Relaxed structures: P63mc ZnO(11-20) on P63mc GaN(11-20)

1 cell of ZnO(11-20) on 1 of GaN(11-20), with [0001] along [0001]; the film is strained by −0.4% and −1.5% in the plane and +1.2% along its normal. The learned potential PET-MAD placed the film on the substrate, for up to three pairs of terminations. DFT then relaxed up to 6 Å on each side of the interface, with the rest of the substrate held and the rest of the film rigid, and the same atoms of each slab alone.

The interface (24 Ga, 24 N, 28 O and 28 Zn atoms), relaxed in r2SCAN+rVV10:
104
Lattice="5.1828 0 0 0 5.512 0 0 0 53.76" pbc="T T F"
N 3.25 0.934 6.729
N 0.658 4.575 6.729
Ga 5.057 0.725 6.957
Ga 2.465 4.783 6.955
N 0.642 1.835 8.316
Ga 2.592 1.857 8.277
N 3.233 3.675 8.316
Ga 5.181 3.653 8.277
N 3.223 0.927 9.905
Ga 5.177 0.911 9.933
N 0.632 4.583 9.905
Ga 2.586 4.6 9.933
N 0.639 1.837 11.5
Ga 2.591 1.837 11.5
Ga 0 3.675 11.5
N 3.23 3.675 11.5
Ga 0 0.919 13.091
N 3.23 0.919 13.091
N 0.639 4.593 13.091
Ga 2.591 4.593 13.091
N 0.639 1.837 14.682
Ga 2.591 1.837 14.682
Ga 0 3.675 14.682
N 3.23 3.675 14.682
Ga 0 0.919 16.273
N 3.23 0.919 16.273
N 0.639 4.593 16.273
Ga 2.591 4.593 16.273
N 0.639 1.837 17.865
Ga 2.591 1.837 17.865
Ga 0 3.675 17.865
N 3.23 3.675 17.865
Ga 0 0.919 19.448
Ga 2.591 4.594 19.448
N 3.232 0.916 19.452
N 0.64 4.596 19.452
N 0.641 1.842 21.032
Ga 2.592 1.836 21.035
Ga 0 3.676 21.036
N 3.232 3.671 21.032
Ga 0.001 0.925 22.622
N 3.234 0.906 22.629
N 0.643 4.607 22.629
Ga 2.592 4.587 22.623
N 0.648 1.862 24.182
Ga 2.561 1.861 24.17
N 3.24 3.65 24.182
Ga 5.152 3.651 24.17
Zn 5.148 0.947 25.766
O 3.132 0.968 25.777
O 0.54 4.544 25.778
Zn 2.557 4.565 25.766
O 0.534 1.803 27.448
Zn 2.503 1.845 27.432
O 3.125 3.708 27.448
Zn 5.095 3.666 27.432
O 3.122 0.941 29.059
Zn 5.09 0.917 29.069
O 0.53 4.569 29.06
Zn 2.499 4.593 29.069
O 0.532 1.82 30.697
Zn 2.501 1.829 30.692
O 3.123 3.69 30.697
Zn 5.092 3.68 30.692
O 3.12 0.931 32.324
Zn 5.09 0.932 32.324
O 0.529 4.579 32.323
Zn 2.499 4.578 32.324
O 0.529 1.823 33.958
Zn 2.499 1.822 33.959
O 3.12 3.687 33.959
Zn 5.09 3.688 33.959
O 3.12 0.931 35.594
Zn 5.09 0.932 35.594
O 0.529 4.579 35.593
Zn 2.499 4.578 35.594
O 0.529 1.823 37.228
Zn 2.499 1.822 37.229
O 3.12 3.687 37.229
Zn 5.09 3.688 37.229
O 3.12 0.931 38.864
Zn 5.09 0.932 38.864
O 0.529 4.579 38.863
Zn 2.499 4.578 38.864
O 0.529 1.823 40.498
Zn 2.499 1.822 40.499
O 3.12 3.687 40.499
Zn 5.09 3.688 40.499
O 3.12 0.931 42.134
Zn 5.09 0.932 42.134
O 0.529 4.579 42.133
Zn 2.499 4.578 42.134
Zn 2.49 1.843 43.742
Zn 5.081 3.668 43.743
O 0.52 1.806 43.775
O 3.111 3.707 43.777
Zn 5.09 0.887 45.44
O 3.126 0.965 45.39
O 0.534 4.552 45.389
Zn 2.499 4.629 45.438
Zn 2.358 2.057 46.794
Zn 4.947 3.462 46.796
O 0.538 1.778 47.038
O 3.128 3.744 47.039

The strained slab of P63mc ZnO(11-20) alone (28 O and 28 Zn atoms), relaxed in r2SCAN+rVV10:
56
Lattice="5.1828 0 0 0 5.512 0 0 0 34.56" pbc="T T F"
O 3.153 0.988 6.655
O 0.562 4.532 6.656
Zn 4.972 0.705 6.898
Zn 2.382 4.812 6.901
O 0.558 1.796 8.306
Zn 2.522 1.872 8.255
Zn 5.114 3.642 8.253
O 3.149 3.719 8.305
O 3.135 0.95 9.915
O 0.544 4.561 9.916
Zn 5.106 0.91 9.952
Zn 2.514 4.6 9.953
O 0.55 1.82 11.565
Zn 2.522 1.825 11.556
O 3.142 3.688 11.564
Zn 5.113 3.681 11.554
O 3.137 0.929 13.19
Zn 5.107 0.93 13.19
O 0.545 4.577 13.189
Zn 2.516 4.576 13.19
O 0.545 1.821 14.824
Zn 2.516 1.82 14.825
O 3.137 3.685 14.825
Zn 5.107 3.686 14.825
O 3.137 0.929 16.46
Zn 5.107 0.93 16.46
O 0.545 4.577 16.459
Zn 2.516 4.576 16.46
O 0.545 1.821 18.094
Zn 2.516 1.82 18.095
O 3.137 3.685 18.095
Zn 5.107 3.686 18.095
O 3.137 0.929 19.73
Zn 5.107 0.93 19.73
O 0.545 4.577 19.729
Zn 2.516 4.576 19.73
O 0.545 1.821 21.364
Zn 2.516 1.82 21.365
O 3.137 3.685 21.365
Zn 5.107 3.686 21.365
O 3.137 0.929 23
Zn 5.107 0.93 22.999
O 0.545 4.577 22.999
Zn 2.516 4.576 23
O 0.536 1.804 24.641
Zn 2.507 1.841 24.608
O 3.128 3.705 24.643
Zn 5.098 3.666 24.609
Zn 5.107 0.885 26.306
O 3.143 0.962 26.256
O 0.551 4.55 26.255
Zn 2.516 4.627 26.304
Zn 2.375 2.055 27.66
Zn 4.964 3.46 27.662
O 0.554 1.776 27.904
O 3.145 3.742 27.905
